Relaxed crystal structures

Zn3BeS4 (P-43m), relaxed in r2SCAN+rVV10:
{"group": "P-43m", "cell": {"a": 5.242}, "sites": [["Zn", "3c", 0, 0.5, 0.5], ["Be", "1a", 0, 0, 0], ["S", "4e", 0.2356, 0.2356, 0.2356]]}

Zn3BeS4 (Pmn21), relaxed in r2SCAN+rVV10:
{"group": "Pmn2_1", "cell": {"a": 7.391, "b": 6.398, "c": 6.081}, "sites": [["Be", "2a", 0, 0.8304, 0], ["Zn", "2a", 0, 0.1589, 0.5008], ["Zn", "4b", 0.2488, 0.3303, 0.0025], ["S", "2a", 0, 0.8268, 0.3481], ["S", "2a", 0, 0.1412, 0.8831], ["S", "4b", 0.2652, 0.3247, 0.3841]]}

Zn3BeSe4 (I-42m), relaxed in r2SCAN+rVV10:
{"group": "I-42m", "cell": {"a": 5.52, "c": 11.003}, "sites": [["Be", "2a", 0, 0, 0], ["Zn", "2b", 0, 0, 0.5], ["Zn", "4d", 0, 0.5, 0.25], ["Se", "8i", 0.2342, 0.2342, 0.1185]]}

Zn3BeS4 (I-42m), relaxed in HSEsol:
{"group": "I-42m", "cell": {"a": 5.234, "c": 10.424}, "sites": [["Be", "2a", 0, 0, 0], ["Zn", "2b", 0, 0, 0.5], ["Zn", "4d", 0, 0.5, 0.25], ["S", "8i", 0.2324, 0.2324, 0.1177]]}

BaZn3S4 (P3121), relaxed in r2SCAN+rVV10:
{"group": "P3_121", "cell": {"a": 6.333, "c": 15.437}, "sites": [["Ba", "3b", 0.4475, 0, "5/6"], ["Zn", "3a", 0.2821, 0, "1/3"], ["Zn", "6c", 0.9272, 0.3658, 0.4125], ["S", "6c", 0.5422, 0.0415, 0.4475], ["S", "6c", 0.2187, 0.3317, 0.3325]]}
